Relaxed crystal structures

BaPuO3 (Pnma), relaxed in r2SCAN:
{"group": "Pnma", "cell": {"a": 6.188, "b": 8.759, "c": 6.216}, "sites": [["Ba", "4c", 0.0169, 0.25, 0.4905], ["Pu", "4a", 0, 0, 0], ["O", "4c", 0.4846, 0.25, 0.5722], ["O", "8d", 0.2323, 0.5428, 0.731]]}
